Relaxed surfaces of ThSc2 (Cmcm)

Miller indices refer to the conventional cell with roughly a = 10.2 Å, b = 5.9 Å, c = 5.4 Å. A slab's termination, or an adsorbate's site, needn't be the most stable one. Unless it was free, the lattice is the bulk crystal's, which may come from another functional.

A (311) slab (20 Sc and 10 Th atoms), relaxed in r2SCAN:
30
Lattice="8.0207 0 0 -1.515 7.9467 0 0 0 26.4732" pbc="T T F"
Th -0.469 2.736 7.819
Sc 5.419 0.121 7.986
Sc 1.754 5.403 7.975
Th 6.5 5.808 8.237
Sc 4.318 3.165 8.389
Sc 2.146 0.527 8.498
Sc 1.661 3.192 10.338
Sc 7.59 0.531 10.397
Th 3.855 5.799 10.428
Th 4.272 1.008 10.855
Sc 6.431 3.586 10.867
Sc 0.535 6.211 10.873
Sc 6.015 6.208 12.945
Th 1.691 0.88 12.996
Sc 3.852 3.582 13.018
Sc 6.384 1.312 13.456
Th 0.524 4.013 13.477
Sc 2.706 6.632 13.528
Sc 3.804 1.307 15.606
Th 5.964 3.885 15.619
Sc 0.165 6.629 15.6
Th 4.866 7.041 16.045
Sc 0.554 1.702 16.136
Sc 2.646 4.363 16.076
Sc 0.068 4.366 17.975
Sc 5.918 1.729 18.084
Th 2.221 7.032 18.236
Sc 4.817 4.772 18.487
Sc -1.054 7.437 18.498
Th 2.684 2.157 18.654

A (021) slab (20 Sc and 10 Th atoms), relaxed in r2SCAN:
30
Lattice="8.0207 0 0 -1.6536 7.8484 0 0 0 26.5517" pbc="T T F"
Th -0.285 6.738 7.892
Sc 3.455 1.542 8.016
Sc 5.571 4.15 8.016
Th 2.253 4.679 8.208
Sc 0.165 2.025 8.365
Sc 4.42 7.269 8.365
Th 5.578 1.982 10.417
Sc -0.279 4.561 10.435
Sc 1.847 7.181 10.435
Sc 2.289 2.477 10.818
Sc 4.415 5.098 10.818
Th -1.467 7.697 10.858
Th 1.871 4.989 13.014
Sc -0.225 2.367 13.092
Sc 4.005 7.58 13.092
Sc 2.362 0.268 13.46
Th 4.496 2.859 13.538
Sc 6.592 5.482 13.46
Th 7.834 0.151 15.694
Sc 1.952 2.75 15.734
Sc 4.078 5.372 15.734
Sc 4.52 0.668 16.117
Sc 6.646 3.287 16.117
Th 0.789 5.867 16.134
Sc 1.947 0.579 18.187
Sc 6.202 5.823 18.187
Th 4.114 3.169 18.344
Sc 0.796 3.699 18.536
Sc 2.912 6.307 18.536
Th 6.652 1.11 18.66

A (001) slab (12 Sc and 6 Th atoms), relaxed in r2SCAN:
18
Lattice="5.8666 0 0 2.8385 5.1342 0 0 0 29.2938" pbc="T T F"
Th 3.846 3.427 7.81
Sc 0.997 1.653 7.937
Sc 6.776 5.062 7.937
Th 4.842 1.737 10.512
Sc 1.914 3.434 10.466
Sc 4.774 5.121 10.466
Sc 1.032 1.669 13.286
Th 3.824 3.463 13.331
Sc 6.745 5.038 13.286
Sc 1.96 0.096 16.008
Th 4.881 1.671 15.963
Sc 7.673 3.466 16.008
Sc 3.931 0.013 18.827
Sc 6.791 1.7 18.827
Th 3.863 3.397 18.781
Sc 1.929 0.072 21.357
Sc 7.708 3.481 21.357
Th 4.859 1.708 21.484

A (310) slab (20 Sc and 10 Th atoms), relaxed in r2SCAN:
30
Lattice="5.4695 0 0 0 10.2701 0 0 0 28.3442" pbc="T T F"
Th 1.367 6.812 7.756
Sc 1.367 0.006 7.916
Sc 1.367 3.538 7.988
Sc 4.102 1.78 8.824
Th 4.102 8.624 8.761
Sc 4.102 5.184 8.897
Th 1.367 1.718 10.618
Sc 1.367 5.232 10.728
Sc 1.367 8.566 10.749
Sc 4.102 6.904 11.634
Sc 4.102 10.263 11.689
Th 4.102 3.472 11.809
Sc 1.367 0.14 13.653
Sc 1.367 3.533 13.724
Th 1.367 6.884 13.713
Sc 4.102 1.765 14.62
Th 4.102 8.684 14.631
Sc 4.102 5.158 14.691
Th 1.367 1.826 16.535
Sc 1.367 5.304 16.656
Sc 1.367 8.664 16.71
Sc 4.102 0.066 17.617
Sc 4.102 7.002 17.595
Th 4.102 3.579 17.726
Sc 1.367 0.114 19.447
Sc 1.367 3.518 19.52
Th 1.367 6.944 19.583
Sc 4.102 1.76 20.356
Sc 4.102 5.291 20.428
Th 4.102 8.755 20.588

A (041) slab (32 Sc and 16 Th atoms), relaxed in r2SCAN:
48
Lattice="10.1063 0 0 -5.0532 11.3378 0 0 0 26.034" pbc="T T F"
Th 0 0.702 7.873
Sc 3.32 0.889 8.024
Sc 6.786 0.889 8.024
Th 5.053 3.789 8.12
Sc 1.659 3.577 8.281
Sc 8.447 3.577 8.281
Th 5.053 6.863 9.183
Sc -1.694 6.778 9.344
Sc 1.694 6.778 9.344
Th 0 9.733 9.616
Sc -3.378 9.822 9.689
Sc 3.378 9.822 9.689
Sc 1.689 1.537 10.69
Sc 8.418 1.537 10.69
Th 5.053 1.57 10.671
Th 0 4.445 10.956
Sc 3.383 4.521 10.961
Sc 6.724 4.521 10.961
Sc -3.371 7.625 12.04
Sc 3.371 7.625 12.04
Th 0 7.581 12.14
Sc -1.674 10.525 12.45
Sc 1.674 10.525 12.45
Th 5.053 10.543 12.432
Th 0 2.362 13.602
Sc 3.379 2.38 13.584
Sc 6.727 2.38 13.584
Th 5.053 5.323 13.894
Sc -1.683 5.28 13.994
Sc 1.683 5.28 13.994
Sc -1.671 8.383 15.073
Sc 1.671 8.383 15.073
Th 5.053 8.46 15.078
Sc 1.689 0.03 15.344
Sc 8.418 0.03 15.344
Th 0 11.334 15.363
Sc 1.675 3.082 16.345
Sc 8.431 3.082 16.345
Th 5.053 3.172 16.418
Sc 3.359 6.126 16.69
Sc 6.747 6.126 16.69
Th 0 6.042 16.851
Sc -3.394 9.328 17.753
Sc 3.394 9.328 17.753
Th 0 9.116 17.914
Sc 3.32 0.678 18.01
Sc 6.786 0.678 18.01
Th 0 0.864 18.161

A (313) slab (28 Sc and 14 Th atoms), relaxed in r2SCAN:
42
Lattice="10.2701 0 0 -4.9726 10.3599 0 0 0 26.2087" pbc="T T F"
Th -1.561 9.753 8.046
Sc 5.232 9.817 8.073
Sc 1.809 9.901 8.186
Th 6.904 2.837 9.042
Sc 0.098 2.613 9.207
Sc 3.533 2.57 9.201
Sc 0.15 7.384 9.316
Th 3.57 7.35 9.31
Sc -3.377 7.321 9.367
Sc 8.596 0.201 10.606
Th 1.677 0.143 10.659
Sc 5.139 0.18 10.686
Th -1.593 4.905 10.869
Sc 1.769 4.828 10.999
Sc 5.165 4.855 11
Sc 5.277 7.945 12.102
Sc -1.564 8.037 12.061
Th 1.793 7.966 12.11
Sc 6.861 2.354 12.42
Sc -0.027 2.402 12.475
Th 3.443 2.39 12.467
Sc 0.135 5.467 13.734
Th 6.935 5.479 13.742
Sc 3.517 5.515 13.789
Sc -3.3 10.192 14.148
Sc 0.129 10.284 14.106
Th 3.612 10.263 14.098
Sc 5.213 3.014 15.209
Sc 8.609 3.041 15.21
Th 1.701 2.964 15.34
Th -1.568 7.726 15.549
Sc 5.24 7.689 15.522
Sc 1.783 7.668 15.603
Sc 3.485 0.548 16.841
Sc -0.041 0.485 16.893
Th 6.808 0.519 16.899
Sc 0.01 5.256 17.002
Sc 6.845 5.299 17.008
Th 3.474 5.032 17.167
Sc 3.597 8.328 18.023
Sc 0.174 8.412 18.136
Th -3.303 8.476 18.163

A (132) slab (28 Sc and 14 Th atoms), relaxed in r2SCAN:
42
Lattice="8.0207 0 0 0.4225 12.9385 0 0 0 26.2874" pbc="T T F"
Sc 6.597 10.833 8.087
Sc 4.118 12.891 8.122
Th 0.259 0.299 8.527
Th 5.834 2.351 8.494
Sc 2.367 2.819 9.035
Sc 7.786 5.019 9.093
Sc 4.445 5.393 9.473
Sc 1.781 7.624 9.59
Th 3.936 10.273 9.826
Th 6.464 7.978 9.9
Sc 0.566 10.567 10.552
Sc 6.155 12.73 10.568
Sc 2.395 0.22 11.032
Sc 7.853 2.388 11.116
Th 4.511 2.806 11.526
Th 1.895 5.027 11.529
Sc 6.57 5.366 12.002
Sc 3.993 7.476 12.024
Sc 0.603 7.902 12.567
Sc 6.102 10.029 12.604
Th 2.766 10.393 13.117
Th 8.315 12.666 13.17
Sc 4.556 0.091 13.684
Sc 2.034 2.219 13.72
Sc 6.665 2.644 14.264
Sc 4.089 4.754 14.286
Th 0.742 5.093 14.758
Th 6.148 7.314 14.761
Sc 2.805 7.732 15.172
Sc 8.263 9.9 15.255
Sc 4.925 10.329 15.72
Sc 2.494 12.492 15.736
Th 4.194 2.142 16.388
Th 7.145 12.786 16.461
Sc 0.857 2.496 16.697
Sc 6.213 4.727 16.815
Sc 2.872 5.101 17.194
Sc 0.271 7.301 17.253
Th 4.824 7.769 17.793
Th 2.379 9.822 17.76
Sc 6.962 10.168 18.165
Sc 4.483 12.226 18.2

A (211) slab (28 Sc and 14 Th atoms), relaxed in r2SCAN:
42
Lattice="8.0898 0 0 -0.6939 12.9268 0 0 0 26.68" pbc="T T F"
Sc 6.881 11.634 8.022
Th 0.958 9.064 8.329
Sc 3.618 11.122 8.591
Th 5.827 8.722 8.882
Sc 3.14 6.637 9.005
Sc 5.33 4.042 9.532
Sc -0.065 6.19 9.512
Th 7.519 1.371 9.963
Sc 2.116 3.687 10.097
Th 4.16 1.076 10.302
Sc 0.915 11.707 10.384
Sc 3.122 9.191 10.986
Sc 5.805 11.39 10.955
Th 5.356 6.599 11.508
Sc -0.093 8.811 11.527
Sc 7.501 4.026 11.958
Th 2.027 6.207 12.014
Sc 1.562 1.547 12.499
Sc 4.276 3.58 12.555
Th 3.124 11.847 13.037
Sc 6.42 1.082 13.12
Sc 5.368 9.332 13.56
Th -0.12 11.494 13.643
Sc 7.511 6.834 14.125
Sc 2.135 8.867 14.181
Th 1.671 4.207 14.666
Sc 4.287 6.388 14.722
Sc 3.791 1.604 15.154
Th 6.432 3.815 15.172
Sc 0.576 1.223 15.694
Sc 5.289 11.951 15.725
Sc 2.089 11.634 16.296
Th -0.462 9.338 16.378
Sc 1.582 6.727 16.583
Th 4.269 9.043 16.717
Sc 6.458 6.372 17.148
Sc 3.763 4.224 17.168
Sc 0.558 3.777 17.675
Th 5.961 1.692 17.798
Sc -0.614 12.219 18.089
Th 2.74 1.35 18.351
Sc 4.213 11.707 18.658

A (023) slab (28 Sc and 14 Th atoms), relaxed in r2SCAN:
42
Lattice="10.1063 0 0 -5.0532 10.4812 0 0 0 26.3071" pbc="T T F"
Th 5.053 9.252 8.043
Sc -1.73 9.47 8.084
Sc 1.73 9.47 8.084
Th 5.053 6.265 8.998
Th 5.053 1.638 9.339
Sc -1.725 6.478 9.289
Sc 1.725 6.478 9.289
Sc 1.702 1.411 9.374
Sc 8.405 1.411 9.374
Sc -3.3 8.908 10.744
Th 0 8.855 10.651
Sc 3.3 8.908 10.744
Th 0 4.021 10.934
Sc 3.363 4.062 10.975
Sc 6.743 4.062 10.975
Sc 3.353 1.034 12.144
Sc 6.754 1.034 12.144
Th 0 0.923 12.156
Sc -1.684 6.564 12.521
Sc 1.684 6.564 12.521
Th 5.053 6.63 12.499
Th 5.053 3.54 13.808
Sc -1.684 3.605 13.786
Sc 1.684 3.605 13.786
Sc -3.353 9.135 14.163
Sc 3.353 9.135 14.163
Th 0 9.246 14.151
Sc 3.363 6.107 15.332
Sc 6.743 6.107 15.332
Th 0 6.148 15.373
Sc 3.3 1.261 15.563
Sc 6.806 1.261 15.563
Th 0 1.315 15.656
Sc -1.702 8.758 16.933
Sc 1.702 8.758 16.933
Sc -1.725 3.692 17.018
Sc 1.725 3.692 17.018
Th 5.053 8.532 16.968
Th 5.053 3.904 17.309
Sc 1.73 0.699 18.223
Sc 8.376 0.699 18.223
Th 5.053 0.917 18.264

A (131) slab (24 Sc and 12 Th atoms), relaxed in r2SCAN:
36
Lattice="8.0207 0 0 -2.6373 11.1847 0 0 0 26.2348" pbc="T T F"
Sc 3.079 8.154 8.047
Th -0.577 7.794 8.127
Sc 0.833 10.728 8.502
Sc -2.399 10.325 8.785
Th 1.393 2.356 9.026
Sc 6.068 1.709 9.345
Th 3.889 4.367 9.722
Sc -0.792 4.89 9.771
Sc 5.08 7.482 10.359
Sc 1.739 6.738 10.499
Th 2.958 9.865 10.749
Sc -0.376 9.327 11.078
Sc 3.504 1.306 11.37
Th 0.15 0.697 11.718
Sc 1.414 3.797 12.016
Sc 6.041 3.259 12.255
Th -0.755 6.367 12.681
Sc 3.92 5.782 12.849
Sc 5.193 8.956 13.386
Th 1.848 8.372 13.554
Sc 5.709 0.295 13.98
Sc -0.322 10.942 14.219
Th 3.58 2.858 14.517
Sc 0.225 2.248 14.865
Sc 1.468 5.412 15.157
Th 6.155 4.874 15.486
Sc -0.647 8.001 15.736
Sc 4.033 7.257 15.876
Sc 1.884 9.849 16.464
Th 5.225 10.372 16.513
Sc 5.683 1.845 16.89
Th 2.337 1.198 17.209
Sc 3.491 4.414 17.449
Sc 0.259 4.011 17.733
Th 1.67 6.945 18.108
Sc 6.035 6.585 18.188

A (110) slab (12 Sc and 6 Th atoms), relaxed in r2SCAN with the first 6 atoms held:
18
Lattice="5.4695 0 0 0 5.8666 0 0 0 29.4095" pbc="T T F"
Sc 4.102 1.946 12.944
Sc 1.367 3.921 13.065
Th 1.367 1.001 14.703
Sc 4.102 4.872 14.678
Th 4.102 2.027 16.441
Sc 1.367 4.022 16.465
Sc 4.102 4.612 7.931
Sc 1.367 0.864 8.13
Th 1.367 3.763 9.499
Sc 4.102 1.871 9.606
Th 4.102 4.871 11.226
Sc 1.367 1.03 11.356
Sc 4.102 4.966 18.136
Sc 1.367 1.08 18.222
Sc 4.102 2.018 19.772
Th 1.367 4.017 19.918
Sc 1.367 1.187 21.481
Th 4.102 4.779 21.561

A (312) slab (24 Sc and 12 Th atoms), relaxed in r2SCAN:
36
Lattice="8.0207 0 0 -0.1387 10.2692 0 0 0 26.2978" pbc="T T F"
Th 6.294 6.835 8.024
Sc 6.386 10.251 7.992
Sc 6.567 3.476 8.067
Th 2.066 3.328 8.428
Sc 1.799 10.129 8.508
Sc 1.823 6.701 8.592
Th 4.457 1.656 9.765
Sc 4.428 5.115 9.928
Sc 4.32 8.579 9.958
Sc 7.851 1.644 10.325
Sc 7.76 5.057 10.449
Th 7.728 8.568 10.416
Sc 2.337 0.105 11.801
Sc 2.27 3.477 11.84
Th 2.233 6.827 11.883
Sc 5.632 6.818 12.433
Th 5.644 3.406 12.515
Sc 5.542 10.238 12.474
Th 0.162 1.754 13.782
Sc 0.125 5.191 13.824
Sc 0.035 8.611 13.865
Th 3.434 8.602 14.415
Sc 3.535 1.683 14.458
Sc 3.469 5.055 14.497
Sc 6.066 0.103 15.849
Th 5.96 6.861 15.882
Sc 5.976 3.516 15.972
Sc 1.347 6.85 16.34
Sc 1.378 0.045 16.37
Th 1.348 3.503 16.533
Sc 3.844 8.728 17.706
Sc 3.868 5.3 17.79
Th 3.74 1.831 17.87
Sc 7.259 1.684 18.23
Sc 7.302 5.178 18.305
Th 7.394 8.594 18.274
